Computed properties of BaSnScNbO6 (R3m)

BaSnScNbO6 was modelled from Ba2ScBiO6 (R-3; itself a constructed crystal) by replacing 50% of the Ba by Sr in an ordered pattern, then replacing Bi by Nb, then replacing Sr by Sn.

VASP relaxed the cell in r2SCAN, with PBE PAW potentials (O, Sc_sv, Nb_sv, Sn_d, Ba_sv_GW), a 520 eV cutoff, Gaussian smearing of 0.02 eV. A copy was also relaxed with the hybrid HSE06 (VASP) and PBEsol (VASP).

Computing times, on virtual CPUs of a shared Intel Xeon server
Method | k-points | One run
r2SCAN (VASP) | 6×6×6 | 7.1 min on 1 CPU
PBEsol (VASP) | 6×6×6 | 5 min on 1 CPU
revTPSS (VASP) | 6×6×6 | 11 min on 1 CPU
HSE06 (VASP) | 3×3×3 | 6.1 min on 16 CPUs
One run is the wall time to compute the 10-atom cell from scratch, at fixed geometry with those k-points, plus any analysis of its bands, orbitals and charges, which differs between methods. Semilocal runs correct the energies, forces and stresses of HSE06 (VASP) for a coarse k-mesh, and a single run's time leaves them out.

The HSE06 k-mesh is coarse, which can put its gap about 0.05 eV off.

Method | Band gap (eV) | Formation energy (eV/atom) | Volume per atom (Å³) | Harmonic-mean electron mass (m_e)
r2SCAN | 2.36 | −2.964 | 13.99 | 1.005
HSE06 | 3.06 | −2.812 | 13.87 | 0.874
PBEsol | 2.11 | −2.810 | 13.71 | 0.988

In r2SCAN the gap is indirect; the valence edge is mainly O p and Sn s; the conduction edge is mainly Nb d and Sc d.

At 0 K, the machine-learned potential SevenNet-0 finds no imaginary vibration in a supercell of 80 atoms.

The crystal is trigonal (R3m). Its primitive cell in POSCAR format:
BaSnScNbO6
1.0
2.892 1.6697 4.8291
-2.892 1.6697 4.8291
0 -3.3393 4.8291
O Sc Sn Ba Nb
6 1 1 1 1
Direct
0.237 0.7552 0.7552
0.7241 0.2405 0.2405
0.7552 0.237 0.7552
0.2405 0.7241 0.2405
0.7552 0.7552 0.237
0.2405 0.2405 0.7241
0.5068 0.5068 0.5068
0.2903 0.2903 0.2903
0.7552 0.7552 0.7552
0.9951 0.9951 0.9951

Sc has 6 O at 2.05 to 2.22 Å; Nb has 6 O at 1.98 to 2.03 Å; Sn has 3 O at 2.28 Å.